Relaxed surfaces of Sb22In13Ga3 (P3m1)

Miller indices refer to the conventional cell with roughly a = 4.5 Å, c = 70.8 Å. A slab's termination, or an adsorbate's site, needn't be the most stable one. Unless it was free, the lattice is the bulk crystal's, which may come from another functional.

A (01-11) slab (15 Ga, 65 In and 110 Sb atoms), relaxed in r2SCAN+rVV10 with the first 60 atoms held:
190
Lattice="4.5182 0 0 -2.2591 70.8697 0 0 0 37.1302" pbc="T T F"
Sb 2.259 27.411 15.332
Sb 0 0.432 15.517
In 2.259 24.591 15.488
Sb 2.259 19.775 15.754
Sb 2.259 65.68 15.828
In 2.259 16.955 15.91
Sb 2.259 60.839 16.096
Sb 2.259 12.137 16.177
Ga 2.259 58.18 16.243
In 2.259 9.314 16.333
Sb 2.259 53.92 16.479
Sb 2.259 4.491 16.599
Ga 2.259 51.269 16.625
In 2.259 1.669 16.755
Sb 2.259 46.641 16.881
In 2.259 43.822 17.037
Sb 0 67.785 17.018
Sb 2.259 39.007 17.303
Sb 0 62.28 17.323
In 2.259 36.188 17.459
Sb 2.259 31.372 17.725
In 2.259 28.553 17.881
Sb 0 50.548 17.971
Sb 2.259 23.737 18.148
In 0 47.714 18.128
Sb 2.259 69.323 18.239
In 2.259 20.917 18.304
Sb 0 42.897 18.394
Sb 2.259 64.356 18.514
Sb 2.259 16.101 18.57
In 0 40.077 18.55
In 2.259 13.279 18.726
Sb 0 35.262 18.817
Sb 2.259 57.545 18.891
Sb 2.259 8.459 18.992
In 0 32.443 18.973
Ga 2.259 54.861 19.039
In 2.259 5.634 19.149
Sb 0 27.627 19.239
Sb 2.259 0.648 19.424
In 0 24.807 19.395
Sb 0 19.991 19.661
Sb 0 65.896 19.735
In 0 17.171 19.817
Sb 0 61.055 20.003
Sb 0 12.353 20.083
Ga 0 58.396 20.15
In 0 9.53 20.24
Sb 0 54.136 20.386
Sb 0 4.708 20.506
Ga 0 51.485 20.532
In 0 1.885 20.662
Sb 0 46.857 20.788
In 0 44.039 20.944
Sb 2.259 68.001 20.925
Sb 0 39.223 21.21
Sb 2.259 62.496 21.23
In 0 36.404 21.366
Sb 0 31.588 21.632
In 0 28.769 21.788
Sb 0 57.106 7.481
Sb 2.259 60.43 8.234
Ga 0 54.776 8.453
Sb 2.259 46.347 8.59
Ga 2.259 57.855 8.799
Sb 2.259 38.697 8.961
Sb 2.259 53.529 9.056
Sb 2.259 31.078 9.397
Sb 0 61.642 9.6
In 2.259 43.808 9.669
Ga 2.259 51.063 9.824
Sb 2.259 23.476 9.863
In 2.259 36.185 10.082
In 0 46.948 10.183
Sb 2.259 15.851 10.296
Sb 0 42.348 10.442
In 2.259 28.574 10.529
In 0 39.412 10.506
Sb 0 49.883 10.479
Sb 2.259 8.184 10.732
Sb 2.259 63.973 10.82
In 0 31.805 10.939
Sb 0 34.731 10.87
In 2.259 20.962 10.972
Sb 0 27.12 11.324
In 2.259 13.333 11.401
In 0 24.194 11.41
Sb 2.259 57.145 11.373
Ga 2.259 54.492 11.611
Sb 0 70.768 11.747
In 2.259 5.664 11.837
In 0 16.576 11.84
Sb 0 19.505 11.761
Sb 0 65.39 12.031
Sb 0 11.866 12.177
Sb 0 60.619 12.25
In 0 8.93 12.27
Sb 0 4.181 12.592
Ga 0 57.966 12.552
In 0 1.265 12.772
Sb 0 53.65 12.78
Sb 0 46.297 12.914
Ga 0 51.002 12.963
In 0 43.464 13.076
Sb 2.259 62.232 13.215
Sb 0 38.746 13.264
Sb 2.259 67.489 13.441
In 0 35.911 13.475
Sb 0 31.145 13.7
In 0 28.312 13.92
Sb 0 23.542 14.171
In 2.259 47.366 14.186
Sb 2.259 50.214 14.172
Sb 0 69.184 14.218
In 0 20.702 14.358
Sb 2.259 42.6 14.483
Sb 0 15.904 14.596
In 2.259 39.764 14.588
Sb 0 64.131 14.664
In 0 13.062 14.776
Sb 2.259 35.019 14.886
Sb 0 8.254 15.02
In 2.259 32.176 15.016
Sb 0 57.316 15.109
In 0 5.402 15.195
Ga 0 54.651 15.246
Sb 2.259 50.773 21.815
Sb 0 69.609 21.854
Sb 0 23.96 22.081
In 2.259 47.942 22.068
In 0 21.119 22.256
Sb 2.259 43.133 22.36
Sb 0 16.339 22.507
In 2.259 40.303 22.491
In 0 13.498 22.671
Sb 0 57.59 22.682
Sb 0 64.402 22.729
Sb 2.259 35.51 22.79
Sb 0 8.722 22.931
In 2.259 32.671 22.914
Ga 0 54.891 22.933
In 0 5.879 23.086
Sb 2.259 27.888 23.219
Sb 0 0.905 23.339
In 2.259 25.047 23.354
Sb 2.259 20.254 23.683
Ga 2.259 58.505 23.747
Sb 2.259 66.056 23.652
In 2.259 17.415 23.787
Sb 2.259 61.126 23.914
Sb 2.259 12.648 24.108
In 2.259 9.811 24.194
In 2.259 2.268 24.301
Ga 2.259 51.84 24.31
Sb 2.259 54.507 24.291
Sb 2.259 5.075 24.572
Sb 2.259 46.997 24.765
Sb 0 68.345 24.865
In 2.259 44.112 25.022
Sb 0 62.546 25.069
Sb 2.259 39.403 25.201
In 0 48.578 25.231
In 2.259 36.496 25.453
Sb 2.259 31.786 25.631
Sb 0 51.258 25.692
In 0 40.941 25.828
In 2.259 28.873 25.881
Sb 2.259 69.896 25.949
Sb 2.259 24.165 26.075
In 0 33.325 26.25
In 2.259 21.253 26.343
Sb 2.259 64.899 26.318
Sb 2.259 16.55 26.51
Sb 0 43.556 26.643
In 0 25.704 26.69
In 2.259 13.641 26.771
Sb 2.259 8.972 26.922
In 0 18.087 27.13
Sb 0 35.944 27.069
Sb 2.259 1.475 27.182
In 2.259 6.083 27.249
Sb 0 66.539 27.155
Sb 0 28.328 27.499
In 0 10.496 27.559
In 0 3.006 27.948
Sb 0 20.705 27.959
Sb 0 13.111 28.392
Sb 2.259 68.77 28.66
Sb 0 5.588 28.88
Sb 0 70.469 29.385
